Relaxed point defects in ZnTiO3 (R-3)

Each is one defect in a periodic cell, named by the atoms that it adds and removes. Nearby atoms may have rearranged, and its site needn't be the most stable one. Unless it was free, the lattice is the bulk crystal's, which may come from another functional.

One interstitial Al atom (AlO48Ti16Zn16, charge +3), loosely relaxed in r2SCAN:
81
Lattice="-5.0711 -8.7833 0 -10.1421 0 0 -5.0711 -2.9278 -9.2494" pbc="T T T"
Ti -10.16 -8.821 -9.053
Ti -12.702 -4.379 -9.054
Ti -10.153 -5.862 -9.013
Ti -7.59 -4.391 -9.048
Ti -15.224 -8.788 -8.949
O -9.162 -10.143 -8.188
O -11.828 -8.918 -8.223
O -6.664 -5.778 -8.216
O -14.353 -4.582 -8.191
O -11.969 -2.88 -8.221
O -6.945 -2.861 -8.19
O -14.226 -10.163 -8.147
O -16.916 -8.962 -8.15
O -9.427 -7.3 -8.086
O -14.531 -7.237 -8.149
O -11.756 -5.767 -8.076
O -9.275 -4.511 -8.082
Zn -5.082 -2.939 -7.677
Zn -12.703 -7.363 -7.284
Zn -7.575 -7.317 -7.283
Zn -10.182 -2.895 -7.278
Zn -17.74 -10.206 -6.6
Zn -12.734 -10.25 -6.606
Zn -15.197 -5.894 -6.603
Zn -10.153 -5.847 -6.197
O -10.883 -10.269 -5.797
O -5.96 -4.274 -5.802
O -13.621 -3.016 -5.804
O -15.915 -10.334 -5.733
O -8.479 -8.652 -5.662
O -13.534 -8.607 -5.732
O -16.224 -7.409 -5.734
O -11.146 -7.427 -5.696
O -13.413 -5.908 -5.659
O -8.288 -5.926 -5.695
O -11.026 -4.205 -5.689
O -8.572 -3.009 -5.668
Ti -15.225 -8.785 -4.933
Ti -5.086 -2.918 -4.868
Ti -10.146 -8.743 -4.829
Ti -12.679 -4.409 -4.827
Ti -7.641 -4.395 -4.837
Ti -12.708 -7.334 -4.323
Ti -7.593 -7.329 -4.325
Ti -10.159 -2.919 -4.322
O -11.706 -8.701 -3.498
O -6.615 -8.693 -3.527
O -14.378 -7.505 -3.527
O -9.309 -7.495 -3.522
O -11.998 -5.769 -3.518
O -6.914 -5.778 -3.5
O -9.153 -4.305 -3.514
O -4.192 -4.17 -3.471
O -11.843 -3.087 -3.496
O -6.6 -3.076 -3.478
O -4.455 -1.545 -3.476
O -9.473 -1.377 -3.534
Zn -5.056 -5.884 -2.768
Zn -7.658 -1.476 -2.773
Zn -2.541 -1.429 -2.763
Zn -10.158 -5.86 -2.66
Al -5.082 -2.932 -2.316
Zn -15.223 -8.784 -1.969
Zn -10.181 -8.761 -1.865
Zn -12.651 -4.38 -1.863
Zn -7.629 -4.432 -1.874
O -5.712 -4.317 -1.16
O -3.565 -2.784 -1.156
O -5.972 -1.691 -1.161
O -13.378 -8.875 -1.115
O -8.322 -8.863 -1.134
O -11 -7.141 -1.101
O -5.928 -7.146 -1.115
O -8.623 -5.953 -1.107
O -13.672 -5.94 -1.136
O -10.836 -4.484 -1.1
O -8.465 -2.773 -1.138
O -11.152 -1.556 -1.115
Ti -12.675 -7.306 -0.309
Ti -7.64 -7.313 -0.31
Ti -10.144 -2.948 -0.309

One interstitial Al atom (AlO48Ti16Zn16, charge +1), loosely relaxed in r2SCAN:
81
Lattice="-5.0711 -8.7833 0 -10.1421 0 0 -5.0711 -2.9278 -9.2494" pbc="T T T"
Ti -10.134 -8.802 -9.055
Ti -7.598 -4.401 -9.061
Ti -15.202 -8.777 -8.954
Ti -10.146 -5.846 -9.005
Ti -12.666 -4.38 -9.045
O -11.822 -8.919 -8.255
O -14.218 -10.166 -8.156
O -9.159 -10.154 -8.196
O -16.9 -8.942 -8.152
O -14.498 -7.234 -8.151
O -6.637 -5.778 -8.217
O -14.342 -4.559 -8.194
O -11.949 -2.861 -8.208
O -6.934 -2.856 -8.232
O -9.412 -7.308 -8.072
O -11.763 -5.774 -8.057
O -9.255 -4.495 -8.068
Zn -5.102 -2.934 -7.596
Zn -12.667 -7.382 -7.262
Zn -7.562 -7.302 -7.269
Zn -10.165 -2.899 -7.254
Zn -12.754 -10.251 -6.612
Zn -17.719 -10.19 -6.607
Zn -15.169 -5.856 -6.596
Zn -10.148 -5.868 -6.172
O -10.935 -10.253 -5.875
O -5.954 -4.218 -5.861
O -13.577 -3 -5.804
O -15.903 -10.318 -5.73
O -13.532 -8.607 -5.736
O -8.441 -8.634 -5.669
O -16.19 -7.376 -5.738
O -11.158 -7.432 -5.708
O -8.272 -5.904 -5.706
O -11.006 -4.208 -5.678
O -8.579 -3.004 -5.675
O -13.404 -5.897 -5.644
Ti -15.219 -8.759 -4.924
Ti -7.555 -4.379 -4.86
Ti -10.113 -8.833 -4.818
Ti -12.675 -4.388 -4.815
Ti -5.031 -2.823 -4.845
Ti -12.646 -7.328 -4.343
Ti -7.61 -7.305 -4.337
Ti -10.119 -2.917 -4.326
O -11.679 -8.71 -3.485
O -6.586 -8.669 -3.53
O -14.339 -7.504 -3.535
O -9.288 -7.461 -3.517
O -11.971 -5.766 -3.502
O -6.882 -5.746 -3.509
O -9.118 -4.286 -3.507
O -4.165 -4.17 -3.458
O -11.818 -3.076 -3.484
O -6.571 -3.041 -3.475
O -9.447 -1.372 -3.532
O -4.418 -1.522 -3.425
Zn -5.027 -5.891 -2.786
Zn -7.645 -1.464 -2.754
Zn -10.125 -5.835 -2.674
Zn -2.481 -1.405 -2.747
Al -5.059 -2.937 -2.306
Zn -15.196 -8.771 -1.973
Zn -10.159 -8.732 -1.882
Zn -12.625 -4.386 -1.874
Zn -7.61 -4.428 -1.888
O -8.3 -8.867 -1.162
O -5.7 -4.304 -1.163
O -13.363 -8.866 -1.118
O -10.988 -7.132 -1.094
O -5.91 -7.131 -1.144
O -13.656 -5.934 -1.139
O -8.611 -5.944 -1.111
O -10.817 -4.47 -1.095
O -8.44 -2.764 -1.134
O -3.54 -2.787 -1.146
O -5.948 -1.674 -1.149
O -11.124 -1.547 -1.127
Ti -12.662 -7.312 -0.298
Ti -7.607 -7.312 -0.317
Ti -10.127 -2.926 -0.295

One interstitial Al atom (AlO48Ti16Zn16, charge +2, atomic moments summing to 0.9 μB), loosely relaxed in r2SCAN:
81
Lattice="-5.0711 -8.7833 0 -10.1421 0 0 -5.0711 -2.9278 -9.2494" pbc="T T T"
Ti -10.161 -8.805 -9.05
Ti -15.224 -8.788 -8.953
Ti -10.149 -5.865 -9.021
Ti -12.689 -4.39 -9.05
Ti -7.611 -4.403 -9.047
O -9.167 -10.146 -8.189
O -16.916 -8.957 -8.151
O -11.837 -8.925 -8.22
O -14.526 -7.241 -8.152
O -6.657 -5.786 -8.217
O -14.355 -4.578 -8.197
O -11.972 -2.872 -8.218
O -6.945 -2.863 -8.196
O -14.235 -10.168 -8.15
O -9.416 -7.31 -8.075
O -11.77 -5.772 -8.068
O -9.272 -4.503 -8.062
Zn -5.088 -2.94 -7.655
Zn -12.701 -7.366 -7.275
Zn -7.573 -7.316 -7.272
Zn -10.189 -2.897 -7.273
Zn -12.737 -10.254 -6.611
Zn -17.748 -10.203 -6.606
Zn -15.191 -5.891 -6.611
Zn -10.149 -5.847 -6.221
O -10.895 -10.26 -5.807
O -5.963 -4.283 -5.825
O -13.608 -3.016 -5.813
O -15.923 -10.331 -5.731
O -13.534 -8.613 -5.731
O -8.47 -8.644 -5.663
O -16.214 -7.403 -5.732
O -11.141 -7.425 -5.694
O -13.408 -5.916 -5.663
O -8.29 -5.924 -5.687
O -11.023 -4.209 -5.685
O -8.58 -3.003 -5.667
Ti -15.226 -8.784 -4.929
Ti -5.088 -2.917 -4.861
Ti -10.145 -8.766 -4.83
Ti -12.69 -4.396 -4.832
Ti -7.62 -4.382 -4.838
Ti -12.696 -7.331 -4.328
Ti -7.601 -7.321 -4.328
Ti -10.157 -2.921 -4.325
O -11.705 -8.703 -3.491
O -6.611 -8.686 -3.528
O -14.372 -7.504 -3.531
O -9.306 -7.491 -3.516
O -11.997 -5.77 -3.515
O -6.913 -5.773 -3.493
O -9.156 -4.306 -3.514
O -4.193 -4.177 -3.471
O -11.843 -3.087 -3.491
O -6.605 -3.073 -3.471
O -4.449 -1.533 -3.466
O -9.472 -1.376 -3.532
Zn -5.056 -5.891 -2.762
Zn -7.662 -1.471 -2.761
Zn -2.532 -1.423 -2.76
Zn -10.156 -5.857 -2.668
Al -5.082 -2.931 -2.317
Zn -15.223 -8.785 -1.965
Zn -10.18 -8.752 -1.871
Zn -12.645 -4.389 -1.874
Zn -7.635 -4.436 -1.877
O -5.716 -4.325 -1.167
O -3.559 -2.787 -1.162
O -5.972 -1.684 -1.162
O -13.381 -8.873 -1.118
O -8.322 -8.869 -1.141
O -11.005 -7.14 -1.101
O -5.93 -7.15 -1.118
O -8.625 -5.956 -1.105
O -13.672 -5.94 -1.14
O -10.836 -4.483 -1.101
O -8.463 -2.772 -1.142
O -11.15 -1.554 -1.119
Ti -12.682 -7.312 -0.304
Ti -7.634 -7.321 -0.305
Ti -10.149 -2.939 -0.307

One interstitial Cu atom (CuO48Ti16Zn16, charge +3, atomic moments summing to 1.9 μB), loosely relaxed in r2SCAN:
81
Lattice="-5.0711 -8.7833 0 -10.1421 0 0 -5.0711 -2.9278 -9.2494" pbc="T T T"
Ti -10.145 -5.851 -9.06
Ti -15.205 -8.776 -8.953
Ti -10.132 -8.823 -9.017
Ti -12.71 -4.368 -9.022
Ti -7.575 -4.371 -9.021
O -14.214 -10.152 -8.15
O -9.146 -10.146 -8.173
O -16.9 -8.951 -8.155
O -11.817 -8.918 -8.207
O -14.518 -7.225 -8.152
O -6.641 -5.767 -8.206
O -14.352 -4.565 -8.174
O -11.957 -2.86 -8.211
O -6.929 -2.842 -8.175
O -9.426 -7.281 -8.08
O -11.738 -5.753 -8.078
O -9.26 -4.518 -8.076
Zn -5.076 -2.926 -7.605
Zn -12.694 -7.351 -7.292
Zn -7.56 -7.312 -7.29
Zn -10.16 -2.886 -7.293
Zn -17.72 -10.202 -6.593
Zn -12.709 -10.239 -6.594
Zn -15.176 -5.879 -6.59
Zn -10.119 -5.841 -6.277
O -10.842 -10.27 -5.802
O -5.935 -4.249 -5.807
O -13.6 -3.016 -5.803
O -15.893 -10.325 -5.731
O -13.51 -8.6 -5.728
O -8.451 -8.633 -5.675
O -16.196 -7.398 -5.733
O -11.122 -7.405 -5.711
O -13.379 -5.907 -5.672
O -8.266 -5.925 -5.707
O -10.985 -4.202 -5.709
O -8.555 -2.999 -5.676
Ti -15.205 -8.773 -4.93
Ti -10.136 -8.727 -4.866
Ti -12.627 -4.399 -4.86
Ti -7.621 -4.396 -4.862
Ti -5.051 -2.916 -4.822
Ti -12.687 -7.32 -4.329
Ti -7.577 -7.324 -4.328
Ti -10.125 -2.899 -4.328
O -11.672 -8.692 -3.513
O -6.589 -8.677 -3.523
O -14.35 -7.497 -3.525
O -9.287 -7.49 -3.522
O -11.976 -5.756 -3.519
O -6.899 -5.762 -3.513
O -9.125 -4.294 -3.518
O -4.172 -4.227 -3.517
O -11.821 -3.089 -3.514
O -6.635 -3.033 -3.523
O -4.372 -1.499 -3.517
O -9.452 -1.368 -3.525
Zn -5.06 -5.892 -2.742
Zn -10.13 -5.847 -2.678
Zn -7.638 -1.44 -2.746
Zn -2.491 -1.43 -2.744
Cu -5.062 -2.92 -2.316
Zn -15.206 -8.774 -1.954
Zn -10.141 -8.731 -1.891
Zn -12.632 -4.405 -1.886
Zn -7.637 -4.411 -1.885
O -13.361 -8.867 -1.113
O -8.3 -8.861 -1.12
O -10.989 -7.124 -1.109
O -5.91 -7.134 -1.111
O -13.669 -5.934 -1.12
O -8.608 -5.947 -1.109
O -10.816 -4.47 -1.108
O -5.755 -4.341 -1.116
O -8.447 -2.751 -1.117
O -3.489 -2.808 -1.109
O -5.953 -1.614 -1.116
O -11.141 -1.544 -1.115
Ti -12.651 -7.303 -0.304
Ti -7.62 -7.299 -0.305
Ti -10.142 -2.939 -0.305

One interstitial Cu atom (CuO48Ti16Zn16, atomic moments summing to 0.9 μB), loosely relaxed in r2SCAN:
81
Lattice="-5.0711 -8.7833 0 -10.1421 0 0 -5.0711 -2.9278 -9.2494" pbc="T T T"
Ti -10.142 -5.849 -9.245
Ti -15.219 -8.817 -8.974
Ti -10.182 -8.809 -8.958
Ti -7.594 -4.452 -9.003
Ti -12.656 -4.391 -8.991
O -14.256 -10.202 -8.164
O -9.154 -10.183 -8.182
O -16.911 -8.951 -8.172
O -11.865 -8.988 -8.161
O -14.5 -7.273 -8.175
O -6.612 -5.804 -8.174
O -14.367 -4.584 -8.195
O -6.925 -2.884 -8.2
O -11.974 -2.849 -8.188
O -9.443 -7.288 -8.085
O -9.266 -4.557 -8.085
O -11.71 -5.726 -8.042
Zn -5.087 -2.956 -7.462
Zn -12.671 -7.35 -7.305
Zn -7.591 -7.324 -7.287
Zn -10.167 -2.944 -7.272
Zn -12.715 -10.263 -6.575
Zn -17.73 -10.234 -6.601
Zn -15.195 -5.863 -6.578
Zn -10.134 -5.882 -6.376
O -10.872 -10.282 -5.88
O -5.94 -4.235 -5.828
O -13.609 -3.035 -5.828
O -15.922 -10.335 -5.72
O -13.54 -8.643 -5.734
O -8.403 -8.615 -5.722
O -16.175 -7.398 -5.722
O -11.148 -7.423 -5.724
O -13.382 -5.957 -5.728
O -8.279 -5.924 -5.707
O -10.996 -4.237 -5.69
O -8.616 -3.024 -5.733
Ti -15.216 -8.793 -4.91
Ti -10.081 -8.839 -4.89
Ti -12.707 -4.426 -4.885
Ti -7.569 -4.35 -4.916
Ti -5.02 -2.822 -4.666
Ti -12.634 -7.359 -4.376
Ti -7.598 -7.298 -4.341
Ti -10.16 -2.955 -4.332
O -6.775 -2.99 -3.664
O -4.089 -4.343 -3.603
O -11.675 -8.713 -3.516
O -6.607 -8.679 -3.515
O -14.327 -7.544 -3.538
O -9.272 -7.451 -3.541
O -11.984 -5.801 -3.532
O -6.872 -5.741 -3.505
O -9.154 -4.317 -3.52
O -11.842 -3.094 -3.509
O -9.472 -1.406 -3.528
O -4.362 -1.378 -3.514
Zn -5.025 -5.963 -2.757
Zn -10.168 -5.878 -2.697
Zn -7.645 -1.444 -2.732
Zn -2.545 -1.443 -2.718
Cu -5.303 -3.312 -2.355
Zn -15.228 -8.808 -1.952
Zn -10.155 -8.803 -1.943
Zn -7.698 -4.481 -1.923
Zn -12.652 -4.391 -1.925
O -13.388 -8.869 -1.113
O -8.315 -8.897 -1.114
O -11.018 -7.172 -1.111
O -5.93 -7.172 -1.105
O -8.625 -6.007 -1.106
O -13.704 -5.927 -1.126
O -10.828 -4.491 -1.105
O -8.437 -2.793 -1.124
O -11.125 -1.583 -1.108
O -3.415 -2.802 -1.049
O -6.042 -1.573 -1.049
O -5.887 -4.467 -0.912
Ti -7.617 -7.368 -0.286
Ti -12.704 -7.314 -0.313
Ti -10.114 -2.95 -0.294

One interstitial Cu atom (CuO114Ti38Zn38, charge +1), relaxed in r2SCAN:
191
Lattice="7.6066 10.2472 4.6247 12.6776 -1.4639 -4.6247 -5.0711 11.7111 -4.6247" pbc="T T T"
O 8.461 8.624 -8.153
O 5.786 10.328 -8.161
O 8.594 11.819 -8.147
Zn 7.617 10.258 -7.323
Zn 7.612 7.319 -6.559
Zn 5.074 11.716 -6.565
Zn 10.141 11.705 -6.554
O 9.292 4.551 -5.722
O 6.631 5.764 -5.724
O 11.688 5.776 -5.745
O 4.384 7.246 -5.708
O 9.443 7.245 -5.727
O 6.762 8.95 -5.733
O 1.679 8.964 -5.707
O 11.829 8.953 -5.722
O 4.094 10.175 -5.717
O 9.161 10.159 -5.725
O 1.831 11.641 -5.727
O 6.908 11.629 -5.725
O 11.972 11.645 -5.724
O 4.212 13.336 -5.725
O 9.282 13.346 -5.716
O 6.594 14.506 -5.715
O 11.653 14.575 -5.74
O 9.325 16.053 -5.532
Ti 7.611 4.381 -4.908
Ti 12.676 4.422 -4.919
Ti -0.021 8.788 -4.915
Ti 5.085 8.802 -4.914
Ti 10.146 8.783 -4.907
Ti 7.597 13.149 -4.887
Ti 2.538 13.176 -4.907
Ti 12.661 13.19 -4.915
Ti 10.172 17.59 -4.602
Ti 10.133 5.856 -4.352
Ti -2.539 10.254 -4.35
Ti 12.717 19.032 -4.359
Ti 12.68 1.489 -4.335
Ti 5.096 5.854 -4.341
Ti 7.615 10.237 -4.346
Ti 2.527 10.267 -4.338
Ti 12.682 10.258 -4.343
Ti 5.068 14.635 -4.338
Ti 10.112 14.625 -4.328
O 13.523 5.797 -3.669
O 8.598 0.09 -3.531
O 10.998 1.309 -3.527
O 8.305 3 -3.531
O 13.394 3.048 -3.506
O 6.065 4.476 -3.521
O 11.134 4.486 -3.528
O 3.4 5.679 -3.543
O 8.463 5.69 -3.526
O 0.689 7.399 -3.547
O 5.791 7.398 -3.538
O 10.827 7.398 -3.531
O -1.556 8.877 -3.533
O 3.526 8.882 -3.544
O 8.593 8.869 -3.525
O 13.674 8.882 -3.525
O 0.84 10.1 -3.536
O 5.928 10.086 -3.528
O 10.998 10.084 -3.527
O -1.838 11.785 -3.529
O 3.233 11.797 -3.523
O 8.307 11.775 -3.525
O 13.377 11.801 -3.534
O 0.984 13.264 -3.529
O 6.048 13.257 -3.519
O 11.122 13.259 -3.531
O -1.662 14.441 -3.532
O 3.382 14.48 -3.527
O 8.447 14.452 -3.491
O 13.523 14.482 -3.539
O 5.779 16.177 -3.534
O 15.913 16.178 -3.526
O 13.669 17.655 -3.522
O 11.034 18.897 -3.451
O 10.853 16.151 -3.444
O 8.575 17.698 -3.427
Zn 2.537 7.315 -2.852
Zn 15.24 2.841 -2.732
Zn 5.078 2.925 -2.701
Zn 10.123 2.923 -2.698
Zn -2.538 7.325 -2.694
Zn 7.613 7.319 -2.684
Zn 12.646 7.351 -2.71
Zn -0.005 11.722 -2.689
Zn 5.068 11.714 -2.689
Zn 10.145 11.707 -2.687
Zn 15.212 11.713 -2.694
Zn 2.534 16.106 -2.695
Zn 7.602 16.095 -2.671
Zn 12.702 16.099 -2.662
Zn 10.136 20.525 -2.664
Cu 14.959 5.502 -2.337
Zn 2.543 4.379 -1.96
Zn -0.016 8.8 -1.964
Zn 5.092 8.814 -1.966
Zn 5.065 0.005 -1.942
Zn 12.574 4.33 -1.902
Zn 7.61 4.397 -1.934
Zn 10.142 8.785 -1.934
Zn 15.205 8.77 -1.921
Zn 2.535 13.192 -1.937
Zn 7.607 13.175 -1.922
Zn 12.68 13.17 -1.944
Zn 17.755 13.172 -1.934
Zn 0.024 17.575 -1.912
Zn 5.069 17.57 -1.945
Zn 10.14 17.57 -1.771
O 1.673 6.025 -1.181
O 4.133 7.229 -1.182
O 1.855 8.774 -1.193
O 4.218 1.628 -1.11
O 6.627 2.84 -1.105
O 1.559 2.853 -1.087
O -0.694 4.327 -1.088
O 4.375 4.314 -1.107
O 9.447 4.316 -1.102
O 6.759 6.015 -1.089
O 11.836 6.016 -1.111
O 9.158 7.234 -1.1
O 14.267 7.204 -1.055
O 6.909 8.708 -1.091
O 11.99 8.703 -1.108
O 17.051 8.701 -1.108
O 4.232 10.43 -1.108
O 9.294 10.405 -1.095
O 14.366 10.409 -1.105
O 1.554 11.65 -1.097
O 6.63 11.625 -1.094
O 11.699 11.619 -1.103
O 16.772 11.621 -1.102
O 4.372 13.108 -1.098
O 9.447 13.087 -1.101
O 14.516 13.097 -1.106
O 1.669 14.814 -1.105
O 6.75 14.804 -1.094
O 11.838 14.788 -1.091
O 4.086 16.017 -1.103
O 9.154 16.003 -1.084
O 1.846 17.493 -1.101
O 6.894 17.49 -1.096
O 4.219 19.194 -1.105
O 6.615 20.412 -1.113
O 16.87 5.998 -1.044
Ti 2.536 1.462 -0.287
Ti 5.079 5.835 -0.274
Ti 10.143 5.862 -0.286
Ti 7.612 10.245 -0.275
Ti 17.757 10.244 -0.287
Ti 2.557 10.298 -0.276
Ti 12.682 10.253 -0.284
Ti 5.063 14.646 -0.279
Ti 10.153 14.618 -0.286
Ti 2.552 19.026 -0.276
Ti 2.57 7.386 -0.024
Ti 5.087 2.916 0.261
Ti 7.601 7.317 0.287
Ti 12.681 7.332 0.269
Ti 5.09 11.725 0.279
Ti 10.144 11.703 0.282
Ti 15.218 11.707 0.272
Ti 2.536 16.101 0.277
Ti 7.593 16.088 0.284
O 3.493 5.944 1.025
O 3.249 8.853 1.035
O 5.763 4.466 1.094
O 8.592 5.941 1.095
O 5.911 7.155 1.109
O 10.995 7.159 1.083
O 8.305 8.856 1.103
O 13.384 8.861 1.09
O 6.061 10.344 1.104
O 11.129 10.329 1.094
O 8.466 11.549 1.105
O 13.535 11.545 1.092
O 3.397 11.555 1.094
O 10.847 13.245 1.097
O 5.775 13.257 1.105
O 3.514 14.727 1.096
O 8.589 14.717 1.093
O 5.917 15.939 1.106
Zn 5.064 8.799 1.917
Zn 10.143 8.78 1.928
Zn 7.611 13.177 1.943
Zn 7.604 10.253 2.694
O 6.623 8.689 3.526
O 9.436 10.175 3.524
O 6.766 11.885 3.534

One interstitial Cu atom (CuO114Ti38Zn38, charge +2, atomic moments summing to 1 μB), relaxed in r2SCAN:
191
Lattice="7.6066 10.2472 4.6247 12.6776 -1.4639 -4.6247 -5.0711 11.7111 -4.6247" pbc="T T T"
O 5.78 10.314 -8.167
O 8.442 8.612 -8.149
O 8.592 11.797 -8.144
Zn 7.614 10.248 -7.315
Zn 7.616 7.32 -6.559
Zn 5.074 11.72 -6.561
Zn 10.148 11.711 -6.557
O 9.307 4.559 -5.723
O 6.634 5.771 -5.726
O 11.724 5.775 -5.69
O 4.394 7.248 -5.713
O 9.456 7.243 -5.725
O 11.835 8.946 -5.715
O 1.673 8.958 -5.704
O 6.769 8.956 -5.74
O 4.093 10.18 -5.721
O 9.17 10.167 -5.721
O 1.834 11.637 -5.714
O 6.914 11.64 -5.731
O 11.981 11.629 -5.72
O 4.222 13.338 -5.72
O 9.291 13.368 -5.74
O 6.611 14.537 -5.728
O 11.688 14.566 -5.743
O 9.444 16.137 -5.718
Ti 7.622 4.393 -4.907
Ti 12.645 4.368 -4.867
Ti -0.033 8.782 -4.912
Ti 5.094 8.812 -4.921
Ti 10.148 8.789 -4.904
Ti 2.548 13.181 -4.9
Ti 7.601 13.171 -4.903
Ti 12.679 13.175 -4.915
Ti 10.095 17.614 -4.49
Ti 10.142 14.621 -4.379
Ti 12.71 19.056 -4.383
Ti 12.683 1.451 -4.341
Ti 5.104 5.857 -4.339
Ti 10.141 5.867 -4.348
Ti -2.55 10.244 -4.34
Ti 12.678 10.246 -4.334
Ti 2.523 10.274 -4.333
Ti 7.625 10.254 -4.349
Ti 5.07 14.642 -4.341
O 8.464 14.501 -3.555
O 13.63 17.648 -3.561
O 8.592 0.094 -3.531
O 10.995 1.296 -3.528
O 8.322 3.009 -3.527
O 13.384 3.004 -3.521
O 6.071 4.479 -3.526
O 11.153 4.493 -3.51
O 3.397 5.682 -3.547
O 8.472 5.695 -3.527
O 13.642 5.726 -3.51
O 0.678 7.392 -3.538
O 5.796 7.405 -3.541
O 10.833 7.404 -3.521
O -1.563 8.865 -3.524
O 3.535 8.89 -3.545
O 8.594 8.877 -3.529
O 13.67 8.857 -3.506
O 0.841 10.088 -3.526
O 5.931 10.094 -3.536
O 11 10.086 -3.519
O -1.845 11.775 -3.525
O 3.24 11.791 -3.51
O 8.315 11.797 -3.532
O 13.376 11.792 -3.529
O 0.985 13.248 -3.518
O 6.065 13.269 -3.522
O 11.112 13.272 -3.546
O -1.673 14.442 -3.527
O 3.389 14.473 -3.525
O 13.522 14.475 -3.533
O 5.769 16.181 -3.53
O 10.833 16.162 -3.457
O 15.898 16.177 -3.524
O 8.529 17.676 -3.436
O 11.028 18.903 -3.45
Zn 2.535 7.329 -2.938
Zn 5.076 2.931 -2.7
Zn 10.146 2.92 -2.688
Zn 15.231 2.884 -2.743
Zn -2.548 7.317 -2.688
Zn 7.62 7.319 -2.687
Zn 12.646 7.323 -2.708
Zn -0.016 11.703 -2.682
Zn 5.076 11.719 -2.692
Zn 10.146 11.715 -2.69
Zn 15.211 11.713 -2.694
Zn 2.538 16.096 -2.696
Zn 7.573 16.075 -2.652
Zn 12.698 16.101 -2.669
Zn 10.13 20.537 -2.652
Cu 15.214 5.854 -2.314
Zn 2.546 4.355 -1.973
Zn -0.019 8.786 -1.959
Zn 5.109 8.812 -1.973
Zn 5.062 0 -1.927
Zn 7.619 4.376 -1.937
Zn 12.644 4.367 -1.886
Zn 10.138 8.789 -1.934
Zn 15.193 8.827 -1.882
Zn 2.53 13.171 -1.931
Zn 7.599 13.168 -1.937
Zn 12.693 13.179 -1.939
Zn 17.743 13.171 -1.942
Zn 0.031 17.566 -1.917
Zn 5.053 17.569 -1.939
Zn 10.145 17.561 -1.695
O 1.649 5.984 -1.176
O 4.152 7.209 -1.191
O 1.847 8.725 -1.169
O 4.216 1.616 -1.1
O 1.551 2.834 -1.094
O 6.63 2.826 -1.099
O -0.708 4.325 -1.084
O 4.384 4.291 -1.124
O 9.453 4.315 -1.104
O 6.776 6.003 -1.101
O 11.836 6.037 -1.099
O 16.785 5.986 -1.116
O 9.162 7.235 -1.096
O 6.911 8.703 -1.096
O 11.977 8.724 -1.086
O 17.042 8.708 -1.104
O 4.215 10.385 -1.071
O 9.29 10.412 -1.1
O 14.35 10.443 -1.096
O 1.566 11.613 -1.078
O 6.614 11.615 -1.104
O 11.692 11.636 -1.106
O 16.763 11.625 -1.106
O 4.364 13.089 -1.095
O 9.436 13.094 -1.115
O 14.524 13.11 -1.099
O 1.678 14.8 -1.106
O 6.748 14.792 -1.091
O 11.836 14.797 -1.101
O 4.083 16.008 -1.098
O 9.144 16 -1.081
O 1.845 17.482 -1.105
O 6.881 17.483 -1.086
O 4.205 19.19 -1.097
O 6.605 20.407 -1.099
O 14.258 7.271 -0.979
Ti 2.531 1.452 -0.282
Ti 5.116 5.788 -0.271
Ti 10.141 5.856 -0.283
Ti 7.609 10.243 -0.282
Ti 12.672 10.288 -0.267
Ti 17.744 10.261 -0.286
Ti 5.053 14.632 -0.279
Ti 10.153 14.613 -0.295
Ti 2.536 19.017 -0.276
Ti 2.539 10.264 -0.246
Ti 2.585 7.272 -0.138
Ti 5.076 2.885 0.268
Ti 7.61 7.318 0.282
Ti 12.635 7.384 0.269
Ti 5.079 11.713 0.277
Ti 10.128 11.704 0.277
Ti 15.217 11.723 0.282
Ti 2.53 16.096 0.279
Ti 7.584 16.075 0.294
O 3.492 5.903 0.977
O 5.771 4.449 1.085
O 8.589 5.937 1.095
O 5.915 7.135 1.098
O 10.975 7.168 1.1
O 3.236 8.748 1.092
O 8.299 8.857 1.104
O 13.364 8.882 1.123
O 6.067 10.347 1.103
O 11.118 10.346 1.1
O 3.389 11.519 1.114
O 8.455 11.548 1.097
O 13.531 11.559 1.101
O 5.765 13.246 1.104
O 10.841 13.251 1.088
O 3.511 14.719 1.094
O 8.585 14.708 1.094
O 5.909 15.932 1.112
Zn 5.107 8.802 1.889
Zn 10.135 8.79 1.94
Zn 7.602 13.171 1.936
Zn 7.604 10.252 2.693
O 6.597 8.681 3.51
O 9.428 10.164 3.53
O 6.754 11.88 3.527
